Relaxed structures: GaN/Al0.3125Ga0.6875N on GaN(0001)

Each layer is strained to the substrate's lattice, and an alloy is one quasirandom cell.

A superlattice of the two layers (Al7Ga41N48), relaxed in r2SCAN:
96
Lattice="6.364 0 0 -3.182 5.5114 0 0 0 30.8487" pbc="T T T"
N -0.003 1.837 0.599
N 3.185 1.836 0.653
N -1.59 4.593 0.661
N 1.59 4.596 0.656
Ga 1.585 0.924 1.276
Ga 4.78 0.923 1.281
Ga 0.001 3.666 1.278
Ga 3.182 3.674 1.284
N 1.588 0.922 3.231
N 4.776 0.921 3.235
N 0.001 3.671 3.232
N 3.181 3.674 3.236
Ga 0 1.837 3.875
Ga 3.182 1.837 3.867
Ga -1.59 4.594 3.864
Ga 1.59 4.593 3.867
N 0 1.837 5.828
N 3.182 1.836 5.822
N -1.591 4.593 5.82
N 1.59 4.593 5.822
Ga 1.591 0.918 6.461
Ga 4.772 0.918 6.461
Ga -0.001 3.675 6.46
Ga 3.182 3.674 6.458
N 1.591 0.917 8.415
N 4.772 0.918 8.415
N -0.001 3.674 8.415
N 3.182 3.674 8.413
Ga 0 1.837 9.049
Ga 3.181 1.837 9.049
Ga 1.591 4.592 9.049
Ga -1.592 4.592 9.052
N 0 1.837 11.003
N 3.181 1.837 11.004
N -1.592 4.592 11.008
N 1.591 4.591 11.004
Ga 1.591 0.919 11.641
Ga 4.772 0.918 11.635
Ga 0.001 3.673 11.642
Ga 3.18 3.673 11.644
N 1.591 0.921 13.598
N 4.772 0.918 13.588
N 0.002 3.673 13.598
N 3.179 3.672 13.602
Ga -0.004 1.834 14.233
Ga 3.185 1.833 14.237
Ga -1.59 4.593 14.228
Ga 1.59 4.597 14.237
N -0.036 1.815 16.189
N 3.217 1.813 16.198
N -1.589 4.593 16.177
N 1.589 4.634 16.198
Ga 1.588 0.921 16.811
Al 4.776 0.92 16.808
Ga 0.001 3.669 16.809
Ga 3.181 3.672 16.801
N 4.809 0.939 18.709
N 3.183 3.673 18.746
N 1.557 0.939 18.766
N 0.001 3.634 18.761
Al -0.005 1.835 19.355
Ga 3.189 1.832 19.367
Ga -1.588 4.592 19.373
Ga 1.589 4.599 19.36
N -0.003 1.838 21.251
N 3.184 1.836 21.32
N -1.589 4.591 21.321
N 1.588 4.594 21.309
Ga 1.58 0.923 21.935
Ga 4.783 0.92 21.936
Ga 0.002 3.664 21.943
Ga 3.179 3.677 21.946
N 1.552 0.903 23.891
N 4.812 0.899 23.885
N 0.003 3.67 23.91
N 3.179 3.714 23.901
Al -0.003 1.837 24.477
Ga 3.185 1.833 24.479
Al -1.589 4.594 24.464
Al 1.589 4.597 24.477
N -1.588 4.596 26.348
N -0.037 1.818 26.363
N 3.217 1.815 26.425
N 1.587 4.637 26.369
Ga 1.582 0.919 27.005
Al 4.782 0.918 27.003
Ga 0 3.672 26.996
Ga 3.181 3.683 26.994
N 4.814 0.939 28.902
N 3.183 3.678 28.937
N 1.555 0.939 28.957
N 0.001 3.634 28.951
Ga 3.19 1.833 29.55
Al -0.005 1.835 29.551
Ga -1.588 4.595 29.563
Ga 1.59 4.602 29.555
